Relaxed crystal structures

ScGe5 (Cmcm), no spin, relaxed in r2SCAN:
{"group": "Cmcm", "cell": {"a": 3.851, "b": 30.906, "c": 3.796}, "sites": [["Sc", "4c", 0, 0.0511, 0.25], ["Ge", "4c", 0, 0.4728, 0.25], ["Ge", "4c", 0, 0.6206, 0.25], ["Ge", "4c", 0, 0.7045, 0.25], ["Ge", "4c", 0, 0.7951, 0.25], ["Ge", "4c", 0, 0.8781, 0.25]]}

Sc9Ge11 (Pmmn), relaxed in r2SCAN:
{"group": "Pmmn", "origin": 2, "cell": {"a": 3.767, "b": 3.999, "c": 101.119}, "sites": [["Sc", "2a", 0.25, 0.25, 0.0892], ["Sc", "2b", 0.25, 0.75, 0.1393], ["Sc", "2a", 0.25, 0.25, 0.1892], ["Sc", "2b", 0.25, 0.75, 0.2391], ["Sc", "2a", 0.25, 0.25, 0.289], ["Sc", "2b", 0.25, 0.75, 0.3389], ["Sc", "2a", 0.25, 0.25, 0.3888], ["Sc", "2b", 0.25, 0.75, 0.4387], ["Sc", "2a", 0.25, 0.25, 0.4887], ["Sc", "2b", 0.25, 0.75, 0.5386], ["Sc", "2a", 0.25, 0.25, 0.5885], ["Sc", "2b", 0.25, 0.75, 0.6384], ["Sc", "2a", 0.25, 0.25, 0.6883], ["Sc", "2b", 0.25, 0.75, 0.7382], ["Sc", "2a", 0.25, 0.25, 0.7881], ["Sc", "2b", 0.25, 0.75, 0.838], ["Sc", "2a", 0.25, 0.25, 0.8879], ["Sc", "2b", 0.25, 0.75, 0.9397], ["Ge", "2b", 0.25, 0.75, 0.0673], ["Ge", "2a", 0.25, 0.25, 0.1166], ["Ge", "2b", 0.25, 0.75, 0.1666], ["Ge", "2a", 0.25, 0.25, 0.2165], ["Ge", "2b", 0.25, 0.75, 0.2664], ["Ge", "2a", 0.25, 0.25, 0.3163], ["Ge", "2b", 0.25, 0.75, 0.3663], ["Ge", "2a", 0.25, 0.25, 0.4162], ["Ge", "2b", 0.25, 0.75, 0.4661], ["Ge", "2a", 0.25, 0.25, 0.516], ["Ge", "2b", 0.25, 0.75, 0.5659], ["Ge", "2a", 0.25, 0.25, 0.6158], ["Ge", "2b", 0.25, 0.75, 0.6657], ["Ge", "2a", 0.25, 0.25, 0.7157], ["Ge", "2b", 0.25, 0.75, 0.7656], ["Ge", "2a", 0.25, 0.25, 0.8155], ["Ge", "2b", 0.25, 0.75, 0.8654], ["Ge", "2a", 0.25, 0.25, 0.9154], ["Ge", "2a", 0.25, 0.25, 0.0135], ["Ge", "2a", 0.25, 0.25, 0.0387], ["Ge", "2a", 0.25, 0.25, 0.9861], ["Ge", "2a", 0.25, 0.25, 0.9604]]}

ScGe4 (Cmcm), no spin, relaxed in r2SCAN:
{"group": "Cmcm", "cell": {"a": 3.876, "b": 25.054, "c": 3.825}, "sites": [["Sc", "4c", 0, 0.0624, 0.25], ["Ge", "4c", 0, 0.4666, 0.25], ["Ge", "4c", 0, 0.6471, 0.25], ["Ge", "4c", 0, 0.75, 0.25], ["Ge", "4c", 0, 0.8523, 0.25]]}

Sc13Ge16 (Cmcm), relaxed in r2SCAN:
{"group": "Cmcm", "cell": {"a": 3.999, "b": 146.072, "c": 3.772}, "sites": [["Sc", "4c", 0, 0.0094, 0.25], ["Sc", "4c", 0, 0.544, 0.25], ["Sc", "4c", 0, 0.0785, 0.25], ["Sc", "4c", 0, 0.6131, 0.25], ["Sc", "4c", 0, 0.1476, 0.25], ["Sc", "4c", 0, 0.6821, 0.25], ["Sc", "4c", 0, 0.2178, 0.25], ["Sc", "4c", 0, 0.4749, 0.25], ["Sc", "4c", 0, 0.9404, 0.25], ["Sc", "4c", 0, 0.4058, 0.25], ["Sc", "4c", 0, 0.8713, 0.25], ["Sc", "4c", 0, 0.3367, 0.25], ["Sc", "4c", 0, 0.8021, 0.25], ["Ge", "4c", 0, 0.4938, 0.25], ["Ge", "4c", 0, 0.0283, 0.25], ["Ge", "4c", 0, 0.5629, 0.25], ["Ge", "4c", 0, 0.0974, 0.25], ["Ge", "4c", 0, 0.632, 0.25], ["Ge", "4c", 0, 0.1665, 0.25], ["Ge", "4c", 0, 0.701, 0.25], ["Ge", "4c", 0, 0.9593, 0.25], ["Ge", "4c", 0, 0.4247, 0.25], ["Ge", "4c", 0, 0.8902, 0.25], ["Ge", "4c", 0, 0.3556, 0.25], ["Ge", "4c", 0, 0.8211, 0.25], ["Ge", "4c", 0, 0.287, 0.25], ["Ge", "4c", 0, 0.7321, 0.25], ["Ge", "4c", 0, 0.7501, 0.25], ["Ge", "4c", 0, 0.7674, 0.25]]}

Sc13Ge16 (Cmmm), relaxed in r2SCAN:
{"group": "Cmmm", "cell": {"a": 3.776, "b": 150.127, "c": 3.997}, "sites": [["Sc", "4i", 0, 0.2592, 0], ["Sc", "4j", 0, 0.2928, 0.5], ["Sc", "4i", 0, 0.3264, 0], ["Sc", "4j", 0, 0.36, 0.5], ["Sc", "4i", 0, 0.3936, 0], ["Sc", "4j", 0, 0.4272, 0.5], ["Sc", "4i", 0, 0.4618, 0], ["Sc", "4j", 0, 0.2256, 0.5], ["Sc", "4i", 0, 0.192, 0], ["Sc", "4j", 0, 0.1584, 0.5], ["Sc", "4i", 0, 0.1248, 0], ["Sc", "4j", 0, 0.0912, 0.5], ["Sc", "4i", 0, 0.0575, 0], ["Ge", "4j", 0, 0.244, 0.5], ["Ge", "4i", 0, 0.2776, 0], ["Ge", "4j", 0, 0.3112, 0.5], ["Ge", "4i", 0, 0.3448, 0], ["Ge", "4j", 0, 0.3784, 0.5], ["Ge", "4i", 0, 0.412, 0], ["Ge", "4j", 0, 0.4457, 0.5], ["Ge", "4i", 0, 0.2104, 0], ["Ge", "4j", 0, 0.1768, 0.5], ["Ge", "4i", 0, 0.1432, 0], ["Ge", "4j", 0, 0.1095, 0.5], ["Ge", "4i", 0, 0.0759, 0], ["Ge", "4j", 0, 0.0428, 0.5], ["Ge", "4j", 0, 0.4764, 0.5], ["Ge", "4i", 0, 0.0233, 0], ["Ge", "4j", 0, 0.0113, 0.5]]}
